Relaxed structures: P63/mmc NiSb(10-10) on C2/m Sr2Ru3O10(110)

2 cells of NiSb(10-10) on 1 of Sr2Ru3O10(110), with [1-213] along [1-10]; the film is strained by +3.2% and −4.5% in the plane and +1.0% along its normal. The learned potential PET-MAD placed the film on the substrate, for up to three pairs of terminations. DFT then relaxed up to 6 Å on each side of the interface, with the rest of the substrate held and the rest of the film rigid, and the same atoms of each slab alone.

The interface (16 Ni, 30 O, 9 Ru, 16 Sb and 6 Sr atoms), relaxed in r2SCAN+rVV10:
77
Lattice="6.1618 0 0 1.4082 6.3878 0 0 0 40.96" pbc="T T F"
O 1.059 1.796 6.589
O 6.643 3.879 7.94
Ru 6.307 1.875 8.007
O 7.353 6.368 8.003
O 4.515 2.21 8.355
Sr 2.866 3.909 8.557
O 4.571 5.786 8.582
Ru 6.221 5.317 9.08
O 0.847 1.892 9.747
O 1.522 4.956 10.249
O 5.222 4.075 10.253
O 4.636 0.413 10.367
Ru 5.08 2.209 10.384
Sr 2.088 0.177 10.982
O 3.305 2.523 11.112
O 5.511 2.249 12.218
Sr 6.629 4.699 12.545
O 4.138 4.429 12.884
O 3.462 0.594 12.97
Ru 3.752 2.522 13.021
O 2.299 6.263 13.296
O 1.9 2.875 13.472
Ru 3.888 5.841 14.146
O 4.468 2.419 14.82
O 5.478 5.42 14.996
Ru 2.616 2.772 15.27
O 2.907 4.7 15.322
O 2.231 0.865 15.408
Sr 5.902 0.595 15.747
O 0.875 3.044 16.1
O 3.089 2.771 17.179
Sr 4.408 4.93 17.268
Ru 1.335 3.148 17.943
O 1.783 4.981 17.886
O 4.646 0.346 17.98
O 1.137 1.243 18.132
O 5.782 3.477 18.776
Ru 0.008 0.036 19.065
Sr 3.326 1.375 19.613
O 1.869 3.268 20.019
O 3.211 5.811 20.009
O 5.866 1.401 20.519
O 6.433 5.428 20.514
Ru 6.094 3.391 20.697
Sb 2.705 4.501 21.345
O 4.226 3.256 21.415
Sb 5.251 0.31 22.194
Ni 5.021 2.773 23.131
Ni 7.019 4.242 23.157
Ni 3.217 1.012 23.325
Ni 2.608 5.999 23.297
Sb 1.073 1.974 24.199
Sb 4.763 5.053 24.282
Sb 4.124 1.995 25.415
Sb 1.697 5.104 25.45
Ni 6.24 1.147 26.53
Ni 5.732 5.953 26.528
Ni 1.96 2.734 26.578
Ni 3.845 4.343 26.617
Sb 2.201 0.347 27.7
Sb 5.986 3.541 27.7
Sb 5.282 0.347 28.84
Sb 2.905 3.541 28.84
Ni 3.154 1.149 29.969
Ni 5.036 2.74 29.969
Ni 6.939 4.343 29.969
Ni 2.659 5.934 29.969
Sb 1.013 1.943 31.052
Sb 4.798 5.137 31.052
Sb 4.095 1.945 32.334
Sb 1.718 5.139 32.334
Ni 6.265 1.129 33.27
Ni 1.924 2.759 33.268
Ni 3.888 4.323 33.27
Ni 5.709 5.953 33.268
Sb 2.203 0.345 34.431
Sb 5.988 3.539 34.431

The slab of C2/m Sr2Ru3O10(110) alone (30 O, 9 Ru and 6 Sr atoms), relaxed in r2SCAN+rVV10:
45
Lattice="6.1618 0 0 1.4082 6.3878 0 0 0 28.8" pbc="T T F"
O 1.059 1.796 6.843
O 6.643 3.879 8.195
Ru 6.307 1.875 8.262
O 7.353 6.368 8.258
O 4.515 2.21 8.61
Sr 2.866 3.909 8.812
O 4.571 5.786 8.836
Ru 6.221 5.317 9.335
O 0.847 1.892 10.002
O 5.222 4.075 10.508
O 1.522 4.956 10.504
O 4.636 0.413 10.622
Ru 5.08 2.209 10.639
Sr 2.088 0.177 11.236
O 3.305 2.523 11.367
O 5.511 2.249 12.472
Sr 6.629 4.699 12.8
O 4.138 4.429 13.139
O 3.462 0.594 13.225
Ru 3.752 2.522 13.276
O 2.299 6.263 13.551
O 1.9 2.875 13.727
Ru 3.888 5.841 14.401
O 4.468 2.419 15.075
O 5.478 5.42 15.251
Ru 2.616 2.772 15.525
O 2.907 4.7 15.577
O 2.231 0.865 15.662
Sr 5.902 0.595 16.002
O 0.85 3.067 16.327
O 3.029 2.766 17.432
Sr 4.244 5.198 17.572
Ru 1.217 3.087 18.156
O 1.779 4.867 18.212
O 4.856 0.316 18.274
O 1.166 1.18 18.263
O 5.453 3.402 18.736
Ru 1.562 6.341 19.497
Sr 3.504 1.529 19.83
O 3.219 5.999 20.04
O 1.761 3.076 20.18
Ru 6.113 3.422 20.509
O 6.624 5.252 20.534
O 5.859 1.424 20.58
O 4.915 3.512 21.698

The strained slab of P63/mmc NiSb(10-10) alone (16 Ni and 16 Sb atoms), relaxed in r2SCAN+rVV10:
32
Lattice="6.1618 0 0 1.4082 6.3878 0 0 0 25.6" pbc="T T F"
Sb 5.323 0.345 6.627
Sb 2.946 3.539 6.627
Ni 3.222 1.136 7.789
Ni 5.047 2.75 7.79
Ni 7.007 4.33 7.789
Ni 2.671 5.944 7.79
Sb 1.054 1.943 8.719
Sb 4.839 5.137 8.719
Sb 4.135 1.943 10.006
Sb 1.758 5.136 10.006
Ni 6.274 1.146 11.102
Ni 1.995 2.74 11.102
Ni 3.897 4.34 11.102
Ni 5.78 5.933 11.102
Sb 2.242 0.345 12.229
Sb 6.027 3.539 12.229
Sb 5.323 0.345 13.37
Sb 2.946 3.539 13.37
Ni 3.195 1.147 14.498
Ni 5.076 2.739 14.499
Ni 6.98 4.341 14.498
Ni 2.699 5.933 14.499
Sb 1.054 1.942 15.581
Sb 4.839 5.136 15.581
Sb 4.136 1.944 16.863
Sb 1.759 5.138 16.863
Ni 6.305 1.127 17.799
Ni 1.965 2.758 17.797
Ni 3.929 4.321 17.799
Ni 5.75 5.952 17.797
Sb 2.243 0.344 18.961
Sb 6.028 3.538 18.961
